Relaxed structures from a DFT study of Cd on Ta's site in Ta2O5 (C2/c)

They can include metastable forms and reference structures, such as a clean host or a free molecule. Learned potentials proposed many of the starting structures, and made any amorphous part.

A periodic cell (CdO120Ta47, atomic moments summing to 0.9 μB), relaxed in r2SCAN:
168
Lattice="-12.8228 0 -0.0563 -3.7247 7.3006 -10.7666 -3.7247 -7.3006 -10.7666" pbc="T T T"
O -7.928 0.519 -20.528
O -10.581 -0.346 -19.547
O -13.077 0.279 -19.039
O -15.988 -0.279 -18.731
O -12.076 -2.084 -18.187
O -18.427 0.33 -17.994
Ta -10.214 -1.202 -17.606
O -8.438 -0.484 -17.562
Ta -16.616 1.22 -17.566
Ta -13.059 1.266 -17.476
O -14.824 1.94 -17.472
Ta -6.654 -1.182 -17.412
O -17.645 -2.102 -16.855
O -11.232 0.352 -16.884
O -17.65 2.787 -16.869
O -13.759 -0.277 -16.402
O -7.341 -2.694 -16.286
O -7.331 2.153 -16.312
O -10.23 -2.158 -16.033
O -16.579 0.268 -15.968
O -10.221 2.722 -16.033
O -12.742 -2.753 -15.492
O -12.721 2.07 -15.515
O -6.318 -0.367 -15.417
Ta -10.909 -3.661 -14.908
Ta -17.3 -1.233 -14.918
Ta -10.876 1.208 -14.949
O -15.54 2.93 -14.854
Ta -17.322 3.639 -14.94
O -9.133 -4.354 -14.808
O -15.519 -1.957 -14.806
Ta -13.763 -1.181 -14.826
O -9.105 0.485 -14.847
Ta -13.759 3.613 -14.776
Ta -7.349 -3.653 -14.723
Ta -7.331 1.202 -14.743
O -11.911 -0.34 -14.199
O -11.888 4.493 -14.202
O -5.501 -2.791 -14.114
O -5.489 2.074 -14.144
O -14.417 0.287 -13.665
O -14.37 5.094 -13.668
O -8.01 -2.14 -13.612
O -8.004 2.695 -13.615
O -14.461 -4.629 -13.529
O -10.905 -2.664 -13.354
O -10.876 2.131 -13.357
O -17.364 4.58 -13.359
O -17.349 -5.149 -13.345
O -17.305 -0.299 -13.325
O -13.413 -2.021 -12.865
O -7.035 -4.517 -12.768
O -6.983 0.368 -12.771
O -13.391 2.75 -12.829
O -7.027 5.224 -12.784
Ta -11.489 -1.117 -12.261
Ta -11.605 -6.11 -12.216
O -9.856 -5.345 -12.152
Ta -5.18 -3.637 -12.186
Ta -5.142 1.243 -12.2
O -16.187 1.935 -12.16
Ta -11.552 3.638 -12.239
O -9.783 4.364 -12.151
Ta -5.224 6.098 -12.207
Ta -8.077 -6.081 -12.101
Ta -14.301 -3.457 -12.11
O -9.746 -0.43 -12.12
Ta -14.411 1.229 -12.075
Ta -14.419 6.042 -12.063
O -16.173 -3.089 -12.018
Ta -7.966 -1.178 -12.047
Ta -8.018 3.656 -12.044
O -6.157 -2.04 -11.469
O -12.571 0.358 -11.506
O -6.169 2.786 -11.46
O -12.548 5.156 -11.533
O -12.788 -4.609 -11.407
O -15.062 -0.308 -10.969
O -15.109 4.513 -10.996
O -16.418 -6.174 -10.904
O -8.673 -2.666 -10.932
O -8.688 2.166 -10.917
O -8.714 7.034 -10.943
O -11.611 -2.164 -10.751
O -11.557 2.685 -10.657
O -11.548 -7.033 -10.637
O -5.333 -4.499 -10.572
O -5.156 0.304 -10.609
O -5.183 5.153 -10.626
O -13.988 6.766 -10.236
O -7.781 -5.208 -10.092
O -14.134 -2.853 -10.118
O -7.664 -0.328 -10.08
O -14.08 2.073 -10.122
O -7.677 4.521 -10.101
Ta -6.085 -6.01 -9.512
O -10.454 -4.319 -9.473
Ta -12.23 -3.619 -9.5
Ta -5.828 -1.197 -9.505
Ta -12.242 1.209 -9.531
Ta -5.838 3.632 -9.518
O -10.471 5.326 -9.481
Ta -12.284 6.054 -9.537
O -4.058 -1.91 -9.411
Ta -15.107 -1.221 -9.36
O -10.467 0.483 -9.443
O -4.062 2.931 -9.404
Ta -15.104 3.63 -9.383
Ta -8.737 6.046 -9.376
Cd -14.829 -6.081 -9.325
Ta -8.719 -3.568 -9.329
Ta -8.698 1.204 -9.344
O -6.845 -2.752 -8.768
O -13.268 -0.336 -8.814
O -6.858 2.099 -8.763
O -13.25 4.481 -8.796
O -13.018 -5.111 -8.633
O -3.028 -4.472 -8.274
O -9.378 -2.096 -8.241
O -2.957 0.287 -8.224
O -9.373 2.7 -8.225
O -2.906 5.164 -8.236
O -12.18 -2.595 -7.981
O -5.859 -5.141 -7.917
O -5.835 -0.253 -7.924
O -12.244 2.148 -7.95
O -5.835 4.599 -7.948
O -8.345 -4.479 -7.429
O -14.726 -2.067 -7.442
O -8.348 0.365 -7.391
O -14.762 2.78 -7.429
Ta -6.478 -3.58 -6.82
Ta -12.924 -1.167 -6.834
Ta -6.515 1.246 -6.811
Ta -12.92 3.666 -6.844
O -11.146 4.381 -6.755
Ta -2.931 -3.663 -6.7
O -4.723 -2.903 -6.708
O -11.144 -0.437 -6.725
O -4.739 1.961 -6.723
Ta -9.369 3.684 -6.666
Ta -9.388 -1.158 -6.634
Ta -2.969 1.248 -6.642
O -7.523 -2.059 -6.085
O -13.95 0.368 -6.113
O -7.534 2.792 -6.076
O -10.024 -2.701 -5.575
O -3.632 -0.274 -5.556
O -10.044 2.202 -5.511
O -12.916 -2.145 -5.277
O -12.928 2.704 -5.268
O -6.521 0.285 -5.24
O -2.603 -2.769 -4.67
O -9.034 -0.327 -4.71
O -2.623 2.091 -4.695
Ta -13.61 1.205 -4.162
O -5.415 -1.945 -4.056
Ta -7.183 -1.246 -4.14
O -11.831 0.506 -4.072
Ta -3.627 -1.253 -3.995
Ta -10.059 1.212 -3.956
O -1.818 -0.34 -3.389
O -8.223 2.121 -3.376
O -4.348 0.273 -2.893
O -7.208 -0.278 -2.557
O -9.712 0.328 -2.042
O -12.484 -0.62 -1.513
O -2.526 0.366 -0.738

A periodic cell (CdO120Ta47, charge +2, atomic moments summing to 0.9 μB), relaxed in r2SCAN:
168
Lattice="-12.8228 0 -0.0563 -3.7247 7.3006 -10.7666 -3.7247 -7.3006 -10.7666" pbc="T T T"
O -10.596 -0.421 -19.501
O -13.062 0.274 -19.04
O -16.009 -0.256 -18.74
O -12.096 -2.087 -18.179
O -18.425 0.339 -17.94
O -8.458 -0.487 -17.57
Ta -16.594 1.291 -17.627
Ta -10.221 -1.247 -17.544
Ta -13.044 1.265 -17.475
O -14.807 1.969 -17.504
Ta -6.668 -1.181 -17.396
O -17.643 -2.076 -16.852
O -11.234 0.338 -16.883
O -17.642 2.814 -16.873
O -13.769 -0.264 -16.414
O -7.372 -2.695 -16.292
O -7.326 2.164 -16.305
O -10.218 2.709 -16.066
O -10.214 -2.165 -15.968
O -16.525 0.366 -15.971
O -12.747 -2.75 -15.484
O -12.722 2.08 -15.526
O -6.317 -0.354 -15.414
Ta -17.244 -1.094 -15.007
Ta -10.972 -3.665 -14.88
Ta -10.875 1.227 -14.946
O -15.538 2.943 -14.857
Ta -17.314 3.649 -14.932
O -9.181 -4.392 -14.81
Ta -7.443 -3.684 -14.754
O -15.518 -1.931 -14.826
Ta -13.764 -1.154 -14.83
O -9.107 0.491 -14.843
Ta -13.757 3.629 -14.774
Ta -7.341 1.218 -14.735
O -5.461 -2.762 -14.194
O -11.911 -0.333 -14.197
O -11.902 4.513 -14.199
O -5.486 2.088 -14.137
O -14.418 0.302 -13.668
O -14.406 5.118 -13.681
O -7.967 -2.167 -13.598
O -8.002 2.705 -13.608
O -14.48 -4.622 -13.518
O -10.882 2.157 -13.364
O -17.338 -5.148 -13.335
O -10.925 -2.673 -13.329
O -17.313 -0.3 -13.333
O -17.331 4.606 -13.342
O -13.419 -2.01 -12.868
O -6.99 -4.5 -12.767
O -6.982 0.355 -12.766
O -13.399 2.769 -12.831
O -7.021 5.241 -12.765
Ta -5.183 -3.471 -12.477
Ta -11.503 -1.099 -12.262
Ta -11.61 -6.109 -12.209
Ta -5.151 1.249 -12.202
O -16.197 1.938 -12.162
Ta -11.563 3.659 -12.233
Ta -5.188 6.098 -12.2
Ta -8.08 -6.068 -12.101
O -9.85 -5.34 -12.141
Ta -14.305 -3.441 -12.108
O -16.206 -3.069 -12.056
O -9.742 -0.431 -12.142
Ta -14.419 1.246 -12.074
O -9.787 4.378 -12.14
Ta -14.454 6.054 -12.073
Ta -7.986 -1.172 -12.034
Ta -8.022 3.671 -12.037
O -12.577 0.37 -11.508
O -12.573 5.175 -11.527
O -12.791 -4.586 -11.424
O -6.138 -2.121 -11.435
O -6.165 2.797 -11.449
O -15.07 -0.298 -10.973
O -15.13 4.534 -10.994
O -8.682 -2.658 -10.933
O -8.684 2.168 -10.918
O -8.672 7.073 -10.893
O -3.949 -5.447 -10.728
O -11.621 -2.141 -10.745
O -11.568 2.697 -10.658
O -11.553 -7.023 -10.629
O -5.046 -4.628 -10.612
O -5.158 0.29 -10.616
O -5.193 5.19 -10.592
O -14.017 6.806 -10.243
O -7.708 -5.131 -10.104
O -14.152 -2.847 -10.131
O -7.66 -0.339 -10.095
O -14.09 2.088 -10.123
O -7.694 4.524 -10.088
O -4.192 -6.529 -9.92
Ta -6.244 -6.134 -9.46
O -10.458 -4.309 -9.475
Ta -12.235 -3.596 -9.52
Ta -5.815 -1.182 -9.489
O -10.471 0.493 -9.451
Ta -12.245 1.222 -9.529
Ta -5.847 3.636 -9.507
O -10.513 5.311 -9.493
Ta -12.318 6.064 -9.545
O -4.056 -1.92 -9.406
Ta -15.112 -1.2 -9.362
O -4.072 2.945 -9.397
Ta -15.113 3.638 -9.382
Ta -8.791 6.007 -9.361
Ta -8.752 -3.498 -9.293
Ta -8.699 1.207 -9.347
Cd -14.884 -6.176 -9.235
O -6.838 -2.752 -8.77
O -13.277 -0.327 -8.813
O -6.861 2.098 -8.762
O -13.268 4.494 -8.79
O -13.057 -5.099 -8.664
O -3.019 -4.496 -8.271
O -9.389 -2.053 -8.239
O -2.972 0.296 -8.223
O -9.384 2.699 -8.229
O -2.911 5.194 -8.239
O -5.858 -5.145 -7.978
O -12.191 -2.593 -7.986
O -5.832 -0.247 -7.911
O -12.254 2.16 -7.946
O -5.856 4.578 -7.915
O -8.335 -4.481 -7.452
O -14.732 -2.06 -7.443
O -8.35 0.373 -7.388
O -14.777 2.795 -7.421
Ta -6.483 -3.556 -6.83
Ta -12.937 -1.163 -6.836
Ta -6.525 1.259 -6.801
Ta -12.934 3.669 -6.839
O -11.16 4.383 -6.755
Ta -2.93 -3.659 -6.702
O -4.724 -2.905 -6.717
O -11.155 -0.425 -6.722
O -4.747 1.969 -6.709
Ta -9.391 3.667 -6.662
Ta -9.403 -1.121 -6.598
Ta -2.981 1.254 -6.639
O -7.516 -2.059 -6.083
O -13.958 0.376 -6.105
O -7.548 2.799 -6.066
O -10.022 -2.693 -5.583
O -3.628 -0.264 -5.537
O -10.06 2.203 -5.494
O -12.923 -2.132 -5.274
O -12.941 2.711 -5.259
O -6.531 0.29 -5.234
O -2.599 -2.766 -4.662
O -9.042 -0.32 -4.706
O -2.639 2.105 -4.68
Ta -13.619 1.205 -4.169
Ta -7.172 -1.237 -4.132
O -11.848 0.497 -4.061
O -5.409 -1.939 -4.042
Ta -3.618 -1.257 -3.983
Ta -10.084 1.21 -3.936
O -1.82 -0.328 -3.363
O -8.246 2.114 -3.36
O -4.343 0.285 -2.877
O -7.204 -0.269 -2.548
O -9.714 0.335 -2.036
O -12.498 -0.504 -1.415
O -2.499 0.403 -0.688

A periodic cell (CdO120Ta47, charge +2, atomic moments summing to 0.9 μB), relaxed in r2SCAN:
168
Lattice="-12.8228 0 -0.0563 -3.7247 7.3006 -10.7666 -3.7247 -7.3006 -10.7666" pbc="T T T"
O -7.974 0.345 -20.266
Cd -18.785 0.924 -20.102
O -10.612 -0.428 -19.508
O -13.087 0.274 -19.059
O -16.015 -0.253 -18.779
O -12.094 -2.101 -18.193
O -18.468 0.346 -17.98
Ta -16.654 1.278 -17.693
Ta -10.227 -1.232 -17.58
O -14.858 1.956 -17.57
O -8.458 -0.52 -17.499
Ta -13.083 1.261 -17.503
Ta -6.674 -1.207 -17.401
O -17.632 -2.085 -16.862
O -11.243 0.336 -16.893
O -17.675 2.828 -16.896
O -13.775 -0.26 -16.428
O -7.314 2.143 -16.393
O -7.331 -2.721 -16.28
O -10.226 -2.176 -16.003
O -16.567 0.359 -16.031
O -10.216 2.725 -16.049
O -12.745 -2.759 -15.505
O -12.712 2.065 -15.543
O -6.315 -0.361 -15.428
Ta -17.235 -1.105 -15.019
Ta -10.875 1.207 -14.968
Ta -10.942 -3.661 -14.906
O -9.089 0.504 -14.866
Ta -17.201 3.619 -14.92
O -9.153 -4.39 -14.816
O -15.503 -1.923 -14.849
Ta -13.745 -1.162 -14.846
Ta -7.327 1.214 -14.767
O -15.478 2.9 -14.843
Ta -13.685 3.638 -14.791
Ta -7.407 -3.696 -14.733
O -11.895 -0.347 -14.205
O -5.471 2.111 -14.184
O -11.87 4.497 -14.217
O -5.423 -2.768 -14.139
O -14.397 0.303 -13.688
O -7.968 2.723 -13.661
O -14.389 5.106 -13.707
O -7.96 -2.166 -13.617
O -14.455 -4.639 -13.548
O -17.292 -0.272 -13.368
O -10.868 2.132 -13.375
O -17.3 4.635 -13.386
O -17.3 -5.175 -13.311
O -10.912 -2.681 -13.347
O -13.404 -2.017 -12.895
O -6.976 0.367 -12.817
O -13.365 2.768 -12.837
O -6.996 5.264 -12.787
O -6.955 -4.489 -12.748
Ta -5.148 -3.524 -12.42
Ta -11.489 -1.122 -12.259
Ta -11.591 -6.13 -12.239
Ta -5.132 1.248 -12.222
O -16.178 1.949 -12.189
Ta -11.514 3.64 -12.246
O -9.749 4.37 -12.17
Ta -5.131 6.137 -12.187
O -9.836 -5.317 -12.12
Ta -14.28 -3.453 -12.146
O -16.173 -3.034 -12.113
Ta -7.96 -1.175 -12.056
O -9.734 -0.448 -12.145
Ta -14.396 1.257 -12.105
Ta -7.978 3.667 -12.069
Ta -14.413 6.035 -12.094
Ta -8.068 -5.99 -11.959
O -12.526 5.155 -11.56
O -6.134 -2.097 -11.461
O -12.562 0.358 -11.516
O -6.156 2.794 -11.488
O -12.776 -4.602 -11.445
O -8.681 -2.664 -10.957
O -15.059 -0.278 -11.002
O -8.67 2.17 -10.953
O -15.097 4.521 -11.009
O -8.655 7.067 -10.913
O -11.642 -2.182 -10.752
O -11.513 -7.04 -10.659
O -11.532 2.692 -10.658
O -5.164 0.308 -10.643
O -5.169 5.135 -10.649
O -4.922 -4.496 -10.41
O -13.934 6.762 -10.292
O -14.158 -2.835 -10.16
O -7.625 -5.123 -10.143
O -7.655 -0.33 -10.119
O -14.066 2.077 -10.132
O -7.667 4.519 -10.118
O -3.642 -4.121 -9.835
Ta -12.259 6.036 -9.564
Ta -5.904 -6.268 -9.481
O -10.467 -4.335 -9.486
Ta -12.254 -3.656 -9.538
Ta -5.84 -1.176 -9.506
O -10.458 0.481 -9.468
Ta -12.224 1.225 -9.548
Ta -5.826 3.629 -9.522
O -10.461 5.299 -9.506
Ta -8.701 -3.6 -9.372
O -4.048 -1.818 -9.416
Ta -15.077 -1.17 -9.395
Ta -8.693 1.218 -9.374
O -4.049 2.93 -9.415
Ta -15.094 3.627 -9.396
Ta -8.732 6.015 -9.364
O -6.831 -2.749 -8.792
O -13.252 -0.347 -8.807
O -6.851 2.094 -8.787
O -13.24 4.484 -8.804
O -13.257 -5.112 -8.731
O -3.449 -4.552 -8.605
O -9.356 -2.109 -8.28
O -9.374 2.695 -8.251
O -2.923 0.3 -8.215
O -2.894 5.163 -8.235
O -12.218 -2.642 -8.006
O -12.236 2.145 -7.955
O -5.896 -5.177 -7.936
O -5.824 -0.239 -7.928
O -5.838 4.574 -7.94
O -8.36 -4.48 -7.45
O -14.765 -2.134 -7.49
O -8.333 0.363 -7.419
O -14.751 2.786 -7.425
Ta -6.489 -3.665 -6.887
Ta -12.877 -1.165 -6.867
Ta -12.92 3.664 -6.853
O -4.69 -2.943 -6.791
Ta -6.505 1.265 -6.827
O -11.148 4.381 -6.774
Ta -9.328 -1.185 -6.678
O -11.121 -0.477 -6.733
O -4.721 1.959 -6.721
Ta -9.382 3.659 -6.678
Ta -2.95 1.25 -6.632
Ta -2.919 -3.466 -6.384
O -7.503 -2.073 -6.111
O -13.925 0.346 -6.109
O -7.536 2.791 -6.088
O -10.002 -2.716 -5.604
O -3.607 -0.255 -5.518
O -10.046 2.185 -5.526
O -12.941 -2.174 -5.312
O -6.505 0.289 -5.261
O -12.913 2.709 -5.264
O -2.658 -2.731 -4.69
O -9.014 -0.337 -4.73
O -2.599 2.096 -4.674
Ta -7.161 -1.241 -4.183
Ta -13.571 1.211 -4.171
O -11.815 0.48 -4.075
O -5.383 -1.915 -4.047
Ta -10.04 1.187 -3.973
Ta -3.675 -1.069 -3.857
O -1.785 -0.321 -3.362
O -8.224 2.107 -3.388
O -4.341 0.391 -2.844
O -7.176 -0.268 -2.59
O -9.683 0.319 -2.061
O -12.444 -0.49 -1.401
O -2.449 0.417 -0.703

A periodic cell (CdO50Ta19, charge +3), relaxed in HSE06:
70
Lattice="6.4114 -7.3006 0.0282 -7.7548 -2.4335 5.341 -5.068 -7.3006 -5.3974" pbc="T T T"
Ta -0.806 -13.565 -4.086
Ta -3.495 -10.898 -4.06
O -5.585 -6.962 -4.091
Cd -3.626 -6.298 -3.922
O 1.166 -10.769 -3.57
O -1.705 -10.13 -3.391
O -1.831 -14.979 -3.258
O -4.196 -9.449 -2.908
O -0.732 -12.449 -2.569
O -7.135 -10.021 -2.574
O -0.825 -7.567 -2.609
O -3.242 -11.807 -2.096
O 3.156 -9.483 -1.988
O -3.272 -6.982 -1.818
Ta -1.304 -10.977 -1.451
Ta -1.465 -6.079 -1.473
O -6.04 -12.76 -1.41
Ta -7.811 -8.569 -1.428
O 0.344 -5.431 -1.366
Ta -4.161 -13.149 -1.269
Ta -4.253 -8.549 -1.308
O -6.059 -7.879 -1.344
O 0.433 -10.25 -1.237
Ta 2.115 -6.067 -1.237
Ta 2.226 -10.762 -0.872
O -8.817 -11.949 -0.798
O -2.407 -9.444 -0.701
O 3.98 -6.971 -0.685
O -2.64 -14.388 -0.622
O -2.434 -4.495 -0.634
O -4.904 -5.191 -0.257
O 1.442 -2.773 -0.271
O -4.891 -10.092 -0.16
O 1.504 -7.513 -0.01
O -7.612 -14.346 0.146
O -1.528 -11.989 0.056
O -7.692 -9.594 0.108
O -1.404 -2.186 0.134
O -1.395 -7.012 0.155
O -10.239 -10.274 0.475
O 2.562 -5.15 0.6
O -6.374 -14.063 0.738
O -4.022 -12.616 0.664
O -3.944 -7.72 0.678
O -3.94 -2.736 0.758
Ta -2.049 -8.5 1.147
Ta -8.628 -10.931 1.157
O -6.777 -6.852 1.24
O -6.664 -11.886 1.266
O -0.319 -9.278 1.339
Ta -5.025 -6.19 1.3
Ta -8.556 -6.138 1.269
Ta -1.886 -3.669 1.264
O -0.19 -4.397 1.378
Ta -4.791 -10.863 1.478
Ta 1.354 -8.421 1.583
O -3.012 -5.23 1.928
O -3.091 -10.121 2.007
O -9.598 -7.551 2.085
O -5.545 -4.668 2.404
O -5.685 -9.564 2.554
O 0.692 -7.085 2.733
O -2.105 -7.666 2.802
O -8.49 -5.087 2.765
O -4.589 -7.009 3.278
O -4.585 -2.152 3.348
Ta -2.748 -6.037 3.653
Ta -2.669 -10.901 3.96
O -0.919 -10.244 4.023
Ta -5.571 -3.726 3.988

A periodic cell (CdO50Ta19, charge +2, net moment 1 μB), relaxed in HSE06:
70
Lattice="6.4114 -7.3006 0.0282 -7.7548 -2.4335 5.341 -5.068 -7.3006 -5.3974" pbc="T T T"
O 0.915 -13.774 -4.5
Ta -1.18 -13.43 -4.059
Ta -3.691 -10.766 -3.962
Cd -3.325 -6.25 -3.773
O -1.765 -10.105 -3.363
O -1.804 -14.992 -3.285
O 2.119 -11.841 -2.851
O -4.263 -9.308 -2.89
O -0.782 -12.451 -2.593
O -7.183 -10.024 -2.544
O -0.806 -7.584 -2.533
O -3.295 -11.769 -2.113
O 3.194 -9.378 -1.999
O -3.221 -6.984 -1.71
Ta -1.345 -10.854 -1.434
Ta -7.841 -8.593 -1.405
O -6.082 -7.814 -1.383
Ta -1.384 -6.082 -1.353
Ta -4.131 -13.218 -1.346
O -6.012 -12.858 -1.291
Ta 2.186 -10.992 -1.313
O 0.393 -10.223 -1.309
Ta 2.145 -6.079 -1.319
O 0.395 -5.396 -1.269
Ta -4.299 -8.47 -1.192
O -8.762 -11.946 -0.713
O -2.421 -9.406 -0.673
O 3.971 -6.887 -0.654
O -2.399 -4.479 -0.659
O -2.631 -14.376 -0.622
O -4.909 -10.055 -0.156
O -4.914 -5.147 -0.178
O 1.425 -2.741 -0.232
O -1.494 -11.961 0.015
O 1.542 -7.511 -0.038
O -6.621 -15.167 0.071
O -7.685 -14.377 0.135
O -1.399 -2.025 0.15
O -7.781 -9.49 0.161
O -1.368 -7.015 0.248
O -10.218 -10.263 0.495
O -3.997 -12.625 0.649
O -3.952 -7.679 0.724
O 2.454 -5.12 0.695
O -3.922 -2.746 0.705
Ta -8.509 -10.987 1.246
Ta -2.071 -3.495 1.16
O -6.721 -11.704 1.31
O -0.349 -9.296 1.322
Ta -2.107 -8.512 1.25
O -6.74 -6.801 1.255
Ta -8.523 -6.093 1.253
Ta -4.98 -11.017 1.41
Ta 1.382 -8.591 1.443
Ta -5.018 -6.095 1.368
O -0.326 -4.281 1.373
O -3.015 -5.194 1.93
O -3.14 -10.069 2.002
O -9.301 -7.56 2.148
O -5.661 -9.502 2.505
O -5.526 -4.627 2.505
O 0.8 -7.095 2.651
O -8.453 -5.042 2.761
O -2.094 -7.639 2.868
O -4.553 -6.964 3.338
O -4.604 -2.119 3.349
Ta -2.749 -5.927 3.635
Ta -2.763 -10.879 3.851
O -0.967 -10.21 3.995
Ta -5.637 -3.642 4.086

A periodic cell (CdO50Ta19, charge +1), relaxed in HSE06:
70
Lattice="6.4114 -7.3006 0.0282 -7.7548 -2.4335 5.341 -5.068 -7.3006 -5.3974" pbc="T T T"
O 0.93 -14.212 -4.484
Ta -0.918 -13.314 -4.143
Ta -3.658 -10.829 -4.005
Cd -3.428 -6.088 -3.873
O -1.752 -10.059 -3.387
O -1.777 -14.895 -3.341
O -4.238 -9.369 -2.882
O 2.038 -11.79 -2.821
O -0.741 -12.414 -2.568
O -7.176 -9.97 -2.551
O -0.769 -7.526 -2.529
O -3.263 -11.742 -2.109
O 3.145 -9.391 -1.991
O -3.224 -6.956 -1.8
Ta -1.345 -10.85 -1.464
Ta -7.814 -8.49 -1.454
O -6.054 -7.757 -1.41
Ta -1.424 -6.052 -1.36
Ta -4.095 -13.184 -1.326
O -5.967 -12.837 -1.251
O 0.374 -10.177 -1.276
Ta -4.273 -8.443 -1.262
Ta 2.105 -6.067 -1.286
O 0.36 -5.358 -1.258
Ta 2.124 -11.019 -1.246
O -8.795 -11.838 -0.788
O -2.423 -9.378 -0.692
O 3.905 -6.94 -0.7
O -2.595 -14.316 -0.602
O -2.452 -4.499 -0.639
O -6.242 -16.26 -0.389
O -4.933 -10.021 -0.204
O 1.415 -2.697 -0.224
O 1.468 -7.529 -0.075
O -4.943 -5.158 -0.143
O -1.497 -11.912 0.022
O -7.87 -14.307 0.113
O -7.792 -9.425 0.107
O -1.478 -2.161 0.118
O -1.408 -7.019 0.212
O -10.219 -10.198 0.543
O -3.986 -12.572 0.673
O -3.957 -7.669 0.696
O 2.458 -5.167 0.701
O -3.938 -2.742 0.741
Ta -2.1 -8.557 1.228
O -6.737 -11.644 1.269
Ta -8.521 -10.9 1.254
O -6.718 -6.747 1.312
Ta -8.48 -6.032 1.29
Ta -2.136 -3.643 1.28
Ta -4.994 -10.948 1.36
O -0.33 -9.241 1.382
Ta -4.942 -6.106 1.435
O -0.329 -4.283 1.386
Ta 1.437 -8.525 1.457
O -3.157 -10.065 1.974
O -3.075 -5.215 2.016
O -9.337 -7.48 2.147
O -5.671 -9.488 2.515
O -5.581 -4.575 2.508
O 0.803 -7.066 2.682
O -2.109 -7.604 2.818
O -8.378 -4.935 2.777
O -4.61 -6.966 3.352
O -4.595 -2.07 3.366
Ta -2.964 -10.983 3.922
Ta -2.689 -6.134 3.911
Ta -5.416 -3.688 4.112
O -1.013 -10.1 4.202

A periodic cell (CdO50Ta19, net moment 1 μB), relaxed in HSE06:
70
Lattice="6.4114 -7.3006 0.0282 -7.7548 -2.4335 5.341 -5.068 -7.3006 -5.3974" pbc="T T T"
O 0.881 -14.031 -4.32
Ta -1.033 -13.277 -4.105
Ta -3.676 -10.812 -3.987
Cd -3.307 -6.097 -3.863
O -1.765 -10.079 -3.377
O -1.787 -14.904 -3.337
O -4.258 -9.352 -2.876
O 2.077 -11.784 -2.837
O -7.171 -9.978 -2.564
O -0.796 -7.565 -2.569
O -0.788 -12.417 -2.525
O -3.296 -11.737 -2.088
O 3.176 -9.371 -2.007
O -3.226 -6.966 -1.787
Ta -7.825 -8.523 -1.464
Ta -1.342 -10.826 -1.439
O -6.063 -7.78 -1.389
Ta -1.4 -6.085 -1.376
Ta -4.128 -13.197 -1.334
Ta 2.182 -10.967 -1.291
O 0.39 -10.186 -1.288
Ta 2.131 -6.087 -1.311
O 0.376 -5.392 -1.276
O -5.992 -12.872 -1.232
Ta -4.278 -8.45 -1.234
O -8.78 -11.829 -0.791
O -2.42 -9.371 -0.693
O 3.925 -6.927 -0.683
O -2.419 -4.501 -0.666
O -2.608 -14.332 -0.63
O -4.902 -10.033 -0.17
O -4.902 -5.133 -0.162
O 1.458 -2.737 -0.221
O 1.484 -7.55 -0.097
O -6.265 -15.881 -0.003
O -1.491 -11.902 0.037
O -7.801 -9.432 0.11
O -1.441 -2.139 0.116
O -8.015 -14.24 0.159
O -1.388 -7.022 0.211
O -10.229 -10.245 0.504
O -3.988 -12.609 0.653
O -3.936 -7.672 0.701
O 2.365 -5.186 0.719
O -3.922 -2.741 0.731
Ta -8.527 -10.951 1.197
Ta -8.467 -6.069 1.249
Ta -2.133 -3.642 1.25
O -6.723 -11.655 1.269
O -0.325 -9.242 1.346
Ta -2.105 -8.529 1.267
O -6.691 -6.756 1.275
Ta -4.967 -10.993 1.393
Ta 1.429 -8.536 1.442
Ta -4.928 -6.071 1.405
O -0.336 -4.291 1.389
O -3.136 -10.068 1.98
O -3.049 -5.217 1.999
O -9.274 -7.542 2.126
O -5.667 -9.495 2.494
O -5.542 -4.603 2.497
O 0.799 -7.065 2.651
O -8.49 -5.048 2.75
O -2.113 -7.605 2.842
O -4.607 -6.977 3.343
O -4.602 -2.074 3.348
Ta -2.8 -10.911 3.926
O -0.97 -10.321 3.939
Ta -2.759 -6.091 3.952
Ta -5.593 -3.622 4.072

A periodic cell (CdO50Ta19, charge -1), relaxed in HSE06:
70
Lattice="6.4114 -7.3006 0.0282 -7.7548 -2.4335 5.341 -5.068 -7.3006 -5.3974" pbc="T T T"
Ta -0.813 -13.425 -4.163
O -5.761 -7.135 -4.156
Cd -3.834 -6.402 -4
Ta -3.605 -10.956 -3.95
O -1.733 -10.068 -3.39
O -1.886 -14.934 -3.332
O 2.906 -11.763 -2.82
O -4.256 -9.449 -2.836
O -0.846 -7.442 -2.675
O -0.696 -12.472 -2.555
O -7.193 -9.951 -2.595
O -3.174 -11.795 -2.064
O 3.142 -9.318 -1.953
O -3.281 -7 -1.83
Ta -1.439 -10.97 -1.552
O 0.458 -10.372 -1.487
Ta -7.852 -8.453 -1.479
O -6.121 -12.61 -1.406
Ta -1.531 -6.136 -1.362
O 0.263 -5.395 -1.377
O -6.07 -7.812 -1.35
Ta 2.036 -6.041 -1.257
Ta -4.402 -13.454 -1.179
Ta -4.297 -8.532 -1.243
Ta 2.221 -10.875 -1.102
O -8.822 -11.872 -0.773
O -2.406 -9.41 -0.692
O 3.877 -6.948 -0.704
O -2.448 -14.25 -0.619
O -2.425 -4.556 -0.552
O -5.035 -14.843 -0.323
O -4.923 -5.171 -0.193
O -4.935 -10.007 -0.117
O 1.424 -7.578 -0.144
O 1.455 -2.737 -0.144
O -7.856 -14.356 0.103
O -1.389 -11.812 0.139
O -7.804 -9.463 0.054
O -1.466 -2.228 0.107
O -1.407 -7.058 0.188
O -10.23 -10.254 0.486
O -3.938 -12.453 0.628
O 2.38 -5.204 0.641
O -3.954 -2.775 0.622
O -3.952 -7.673 0.704
Ta -8.529 -10.925 1.145
Ta -8.501 -5.9 1.166
O -6.727 -11.675 1.297
Ta -2.125 -8.593 1.257
O -6.792 -6.761 1.312
Ta -2.071 -3.699 1.305
O -0.344 -9.257 1.357
Ta -4.984 -6.113 1.401
O -0.31 -4.353 1.398
Ta -5.003 -10.947 1.463
Ta 1.381 -8.425 1.493
O -3.136 -10.07 2.03
O -3.124 -5.225 1.99
O -9.878 -7.29 2.251
O -5.685 -9.451 2.514
O 0.733 -6.966 2.5
O -5.596 -4.628 2.497
O -2.125 -7.595 2.8
O -8.516 -5.02 2.764
O -4.656 -6.979 3.327
O -4.633 -2.094 3.322
Ta -2.77 -6.106 3.925
Ta -2.779 -10.886 4.005
O -0.98 -10.246 4.04
Ta -5.624 -3.648 4.086
